Relaxed surfaces of ScSbSe3 (R3m)

Miller indices refer to the conventional cell with roughly a = 4.0 Å, c = 29.2 Å. A slab's termination, or an adsorbate's site, needn't be the most stable one. Unless it was free, the lattice is the bulk crystal's, which may come from another functional.

A (0001) slab (2 Sb, 2 Sc and 6 Se atoms), relaxed in r2SCAN+rVV10 with the first 4 atoms held:
10
Lattice="3.9355 0 0 -1.9677 3.4082 0 0 0 30.9846" pbc="T T F"
Sc 0 0 12.704
Se 1.968 1.136 14.034
Se 0 2.272 16.95
Sb 0 0 18.492
Se 0 0 7.469
Sb 1.968 1.136 9.015
Se 0 2.272 10.994
Se 1.968 1.136 20.463
Sc 0 2.272 22.191
Se 0 0 23.478

A (11-20) slab (6 Sb, 6 Sc and 18 Se atoms), relaxed in r2SCAN+rVV10 with the first 10 atoms held:
30
Lattice="6.8164 0 0 2.2721 9.5003 0 0 0 24.7387" pbc="T T F"
Sc 6.816 0.029 11.385
Se 4.544 1.36 11.385
Se 2.272 4.276 11.385
Sb 6.816 5.818 11.385
Se 4.544 7.85 11.385
Sc 3.408 0.029 13.353
Se 1.136 1.36 13.353
Se 5.68 4.276 13.353
Sb 3.408 5.818 13.353
Se 7.952 7.85 13.353
Se 4.631 1.245 7.261
Se 2.329 4.521 7.319
Sb 7.063 5.948 7.398
Se 4.344 7.989 7.453
Sc 6.804 0.114 7.77
Se 5.748 4.472 9.124
Sc 3.397 0.148 9.241
Sb 3.5 6.016 9.164
Se 7.831 7.849 9.308
Se 1.126 1.517 9.52
Se 4.534 1.517 15.218
Se 4.423 7.849 15.43
Sc 6.805 0.148 15.498
Se 2.34 4.472 15.614
Sb 6.908 6.016 15.575
Sc 3.396 0.114 16.969
Sb 3.655 5.948 17.34
Se 7.753 7.989 17.286
Se 5.737 4.521 17.42
Se 1.223 1.245 17.477

A (0 1 -1 11) slab (6 Sb, 6 Sc and 18 Se atoms), relaxed in r2SCAN+rVV10 with the first 12 atoms held:
30
Lattice="3.9355 0 0 1.9677 15.6979 0 0 0 27.7046" pbc="T T F"
Se 3.935 8.661 11.575
Se 3.935 3.278 12.004
Sb 1.968 10.498 12.115
Se 3.935 12.632 13.045
Se 1.968 5.947 13.638
Sc 1.968 14.553 13.695
Se 1.968 0.565 14.067
Sb 3.935 7.785 14.178
Se 1.968 9.919 15.108
Se 3.935 3.234 15.701
Sc 3.935 11.84 15.758
Se 1.968 13.55 16.129
Se 3.935 14.183 7.553
Sb 3.935 0.382 8.176
Se 1.968 2.38 8.912
Se 1.968 11.33 9.443
Sc 3.935 4.387 9.646
Se 1.968 5.969 9.581
Sb 3.935 13.128 9.989
Se 1.968 15.421 10.766
Sc 1.968 1.646 11.613
Sb 1.968 5.021 16.396
Se 3.935 7.325 17.101
Se 1.968 0.423 17.737
Sc 1.968 9.223 17.886
Sb 3.935 2.071 18.209
Se 3.935 10.918 18.207
Se 1.968 4.607 19.192
Sc 3.935 6.474 19.553
Se 1.968 8.087 20.268

A (01-18) slab (6 Sb, 6 Sc and 18 Se atoms), relaxed in r2SCAN+rVV10 with the first 10 atoms held:
30
Lattice="3.9355 0 0 0 13.1475 0 0 0 28.4816" pbc="T T F"
Se 0 12.108 12.375
Sb 1.968 0.86 12.621
Se 0 3.113 13.204
Sc 1.968 5.112 13.544
Se 0 6.859 13.643
Se 1.968 9.752 14.838
Sb 0 11.651 15.083
Se 1.968 0.757 15.667
Sc 0 2.756 16.007
Se 1.968 4.503 16.106
Se 0 3.9 7.565
Sb 1.968 5.842 7.924
Se 0 7.994 8.349
Se 0 11.623 8.63
Sc 1.968 10.028 8.856
Se 1.968 1.283 9.837
Sb 0 3.139 10.134
Se 1.968 5.618 10.568
Sc 0 7.634 11.099
Se 1.968 9.323 11.359
Se 0 7.446 17.653
Sb 1.968 9.341 17.861
Se 0 11.716 18.102
Sc 1.968 0.551 18.52
Se 0 2.272 18.577
Se 1.968 5.004 19.92
Sb 0 6.691 20.253
Se 1.968 9.43 20.635
Sc 0 11.344 20.661
Se 1.968 13.045 21.088
